Relaxed surfaces of Sc2Zr3Te6 (P-31m)

Miller indices refer to the conventional cell with roughly a = 7.0 Å, c = 6.8 Å. A slab's termination, or an adsorbate's site, needn't be the most stable one. Unless it was free, the lattice is the bulk crystal's, which may come from another functional.

A (11-20) slab (16 Sc, 48 Te and 24 Zr atoms), relaxed in r2SCAN+rVV10 with the first 32 atoms held:
88
Lattice="12.1957 0 0 0 13.6785 0 0 0 28.0407" pbc="T T F"
Sc 4.065 0 12.26
Sc 8.13 0 12.26
Zr 0 3.42 12.26
Zr 4.065 3.42 12.26
Zr 8.13 3.42 12.26
Sc 4.065 6.839 12.26
Sc 8.13 6.839 12.26
Zr 0 10.259 12.26
Zr 4.065 10.259 12.26
Zr 8.13 10.259 12.26
Te 1.976 1.649 13.401
Te 10.22 1.649 13.401
Te 1.976 8.488 13.401
Te 10.22 8.488 13.401
Te 6.098 1.649 13.499
Te 6.098 8.488 13.499
Te 0 5.19 14.541
Te 0 12.029 14.541
Te 4.122 5.19 14.64
Te 8.073 5.19 14.64
Te 4.122 12.029 14.64
Te 8.073 12.029 14.64
Sc 2.033 0 15.781
Sc 10.163 0 15.781
Zr 2.033 3.42 15.781
Zr 6.098 3.42 15.781
Zr 10.163 3.42 15.781
Sc 2.033 6.839 15.781
Sc 10.163 6.839 15.781
Zr 2.033 10.259 15.781
Zr 6.098 10.259 15.781
Zr 10.163 10.259 15.781
Te 0 4.965 7.55
Te 0 11.805 7.55
Te 3.941 4.825 7.55
Te 8.255 4.825 7.55
Te 3.941 11.665 7.55
Te 8.255 11.665 7.55
Sc 2.071 6.623 8.795
Sc 10.125 6.623 8.795
Sc 2.071 13.462 8.795
Sc 10.125 13.462 8.795
Zr 6.098 3.54 9.007
Zr 6.098 10.379 9.007
Zr 1.924 3.434 9.181
Zr 10.271 3.434 9.181
Zr 1.924 10.273 9.181
Zr 10.271 10.273 9.181
Te 4.12 1.586 9.835
Te 8.076 1.586 9.835
Te 4.12 8.425 9.835
Te 8.076 8.425 9.835
Te 0 1.441 10.019
Te 0 8.281 10.019
Te 6.098 5.249 11.112
Te 6.098 12.088 11.112
Te 1.947 5.266 11.297
Te 10.249 5.266 11.297
Te 1.947 12.105 11.297
Te 10.249 12.105 11.297
Te 4.151 1.573 16.744
Te 8.045 1.573 16.744
Te 4.151 8.412 16.744
Te 8.045 8.412 16.744
Te 0 1.59 16.929
Te 0 8.429 16.929
Te 6.098 5.398 18.022
Te 6.098 12.237 18.022
Te 1.978 5.253 18.206
Te 10.218 5.253 18.206
Te 1.978 12.092 18.206
Te 10.218 12.092 18.206
Zr 4.173 3.405 18.859
Zr 8.022 3.405 18.859
Zr 4.173 10.245 18.859
Zr 8.022 10.245 18.859
Zr 0 3.3 19.034
Zr 0 10.139 19.034
Sc 4.027 0.216 19.245
Sc 8.169 0.216 19.245
Sc 4.027 7.055 19.245
Sc 8.169 7.055 19.245
Te 6.098 1.874 20.491
Te 2.157 2.014 20.49
Te 10.038 2.014 20.49
Te 6.098 8.713 20.491
Te 2.157 8.853 20.49
Te 10.038 8.853 20.49

A (10-10) slab (8 Sc, 24 Te and 12 Zr atoms, net moment 1.2 μB), relaxed in r2SCAN+rVV10 with the first 14 atoms held:
44
Lattice="7.0412 0 0 0 13.6785 0 0 0 25.2202" pbc="T T F"
Sc 0 0 11.565
Te 4.661 1.649 11.622
Zr 0 3.42 11.565
Te 2.38 5.19 11.622
Sc 0 6.839 11.565
Te 4.661 8.488 11.622
Zr 0 10.259 11.565
Te 2.38 12.029 11.622
Te 1.239 1.649 13.598
Zr 3.521 3.42 13.598
Te 5.802 5.19 13.598
Te 1.239 8.488 13.598
Zr 3.521 10.259 13.598
Te 5.802 12.029 13.598
Te 4.811 1.77 7.42
Te 2.23 5.07 7.42
Te 4.811 8.609 7.421
Te 2.23 11.909 7.421
Zr 0 3.42 8.013
Zr 0 10.259 8.014
Sc 3.52 0.001 9.298
Sc 3.521 6.839 9.298
Zr 3.521 3.42 9.524
Zr 3.521 10.259 9.526
Te 1.208 1.583 9.574
Te 5.833 5.256 9.574
Te 1.208 8.422 9.574
Te 5.833 12.096 9.574
Te 4.749 1.541 15.342
Te 2.292 5.298 15.342
Te 4.749 8.381 15.342
Te 2.292 12.137 15.342
Zr 0 3.42 15.671
Zr 0 10.259 15.666
Sc 0.001 0.001 15.856
Sc 7.04 6.838 15.856
Zr 3.521 3.42 17.003
Zr 3.521 10.259 17.003
Sc 3.52 0 17.36
Sc 3.521 6.839 17.36
Te 1.288 1.759 17.849
Te 5.754 5.08 17.849
Te 1.286 8.599 17.846
Te 5.755 11.919 17.846

A (10-11) slab (12 Sc, 36 Te and 18 Zr atoms), relaxed in r2SCAN+rVV10 with the first 22 atoms held:
66
Lattice="7.0412 0 0 0 18.3258 0 0 0 27.9004" pbc="T T F"
Te 5.901 7.664 12.051
Te 2.38 16.827 12.051
Zr 0 4.952 12.433
Zr 3.521 14.115 12.433
Te 1.239 2.278 12.772
Te 4.76 11.441 12.772
Sc 3.521 8.857 13.192
Sc 0 18.02 13.192
Te 2.38 6.235 13.654
Te 5.901 15.398 13.654
Zr 3.521 3.599 13.95
Zr 0 12.762 13.95
Te 4.661 0.963 14.247
Te 1.141 10.126 14.247
Sc 0 7.504 14.709
Sc 3.521 16.667 14.709
Te 5.802 4.921 15.128
Te 2.281 14.084 15.128
Zr 0 2.246 15.467
Zr 3.521 11.409 15.467
Te 4.661 8.697 15.849
Te 1.141 17.86 15.849
Te 5.837 2.145 7.442
Te 2.316 11.308 7.442
Te 4.586 6.212 7.755
Te 1.065 15.375 7.755
Zr 3.654 8.822 8.282
Zr 0.133 17.985 8.282
Sc 3.709 3.62 8.624
Sc 0.188 12.783 8.624
Te 2.406 1.088 9.01
Te 5.927 10.251 9.01
Zr 6.554 7.496 9.394
Zr 3.033 16.659 9.394
Te 1.206 5.041 9.61
Te 4.726 14.204 9.61
Sc 0.006 2.403 10.056
Sc 3.526 11.566 10.056
Zr 3.761 6.438 10.608
Te 2.144 8.901 10.623
Zr 0.24 15.601 10.608
Te 5.665 18.064 10.623
Te 4.67 3.636 11.268
Te 1.15 12.799 11.268
Te 2.371 3.562 16.633
Te 5.891 12.725 16.633
Zr 3.281 0.76 17.292
Te 1.376 7.46 17.277
Zr 6.801 9.923 17.292
Te 4.897 16.623 17.277
Sc 7.035 4.796 17.844
Sc 3.515 13.959 17.844
Te 5.836 2.157 18.291
Te 2.315 11.32 18.291
Zr 4.008 8.865 18.506
Zr 0.488 18.028 18.506
Te 4.635 6.11 18.891
Te 1.114 15.273 18.891
Sc 3.332 3.579 19.276
Sc 6.853 12.741 19.276
Zr 6.908 7.539 19.619
Zr 3.388 16.702 19.619
Te 2.456 0.986 20.145
Te 5.976 10.149 20.145
Te 1.204 5.053 20.458
Te 4.725 14.216 20.458

A (11-21) slab (16 Sc, 48 Te and 24 Zr atoms), relaxed in r2SCAN+rVV10 with the first 40 atoms held:
88
Lattice="12.1957 0 0 0 15.3844 0 0 0 27.5209" pbc="T T F"
Te 0 0.348 11.904
Te 6.098 8.04 11.904
Te 4.122 0.303 11.991
Te 8.073 0.303 11.991
Te 1.976 7.995 11.991
Te 10.22 7.995 11.991
Zr 0 5.899 12.195
Zr 4.065 5.899 12.195
Zr 8.13 5.899 12.195
Zr 2.033 13.591 12.195
Zr 6.098 13.591 12.195
Zr 10.163 13.591 12.195
Te 1.976 3.803 12.399
Te 10.22 3.803 12.399
Te 4.122 11.495 12.399
Te 8.073 11.495 12.399
Te 6.098 3.757 12.487
Te 0 11.45 12.487
Sc 2.033 1.247 13.76
Sc 10.163 1.247 13.76
Sc 4.065 8.939 13.76
Sc 8.13 8.939 13.76
Te 0 6.429 15.034
Te 6.098 14.121 15.034
Te 4.122 6.383 15.122
Te 8.073 6.383 15.122
Te 1.976 14.076 15.122
Te 10.22 14.076 15.122
Zr 2.033 4.287 15.326
Zr 6.098 4.287 15.326
Zr 10.163 4.287 15.326
Zr 0 11.98 15.326
Zr 4.065 11.98 15.326
Zr 8.13 11.98 15.326
Te 4.122 2.191 15.529
Te 8.073 2.191 15.529
Te 1.976 9.883 15.529
Te 10.22 9.883 15.529
Te 0 2.146 15.617
Te 6.098 9.838 15.617
Sc 2.058 4.028 7.971
Sc 8.156 11.72 7.971
Te 2.227 1.287 8.313
Te 8.325 8.979 8.313
Te 10.034 1.557 8.546
Te 3.936 9.249 8.546
Te 6.115 1.696 8.688
Te 0.017 9.388 8.688
Te 4.156 5.301 9.215
Te 8.141 5.366 9.203
Te 10.254 12.994 9.215
Te 2.043 13.058 9.203
Te 12.138 5.02 9.343
Zr 1.898 7.237 9.341
Zr 6.008 7.404 9.278
Te 6.04 12.712 9.343
Zr 7.995 14.929 9.341
Zr 12.106 15.096 9.278
Zr 10.431 7.209 9.381
Zr 4.333 14.901 9.381
Sc 3.969 2.726 10.481
Sc 8.182 2.797 10.479
Sc 10.067 10.418 10.481
Sc 2.084 10.489 10.479
Sc 10.112 7.389 17.042
Sc 2.129 7.46 17.04
Sc 4.014 15.081 17.042
Sc 8.227 15.152 17.04
Zr 7.863 2.977 18.14
Zr 1.765 10.67 18.14
Zr 0.09 2.782 18.243
Zr 4.2 2.949 18.18
Te 6.156 5.166 18.178
Zr 6.188 10.474 18.243
Zr 10.298 10.641 18.18
Te 0.058 12.858 18.178
Te 10.152 4.82 18.318
Te 1.942 4.885 18.306
Te 4.055 12.512 18.318
Te 8.04 12.577 18.306
Te 6.081 0.798 18.833
Te 12.179 8.49 18.833
Te 2.162 0.937 18.975
Te 8.26 8.629 18.975
Te 9.969 1.207 19.208
Te 3.871 8.899 19.208
Sc 4.04 6.158 19.55
Sc 10.138 13.851 19.55
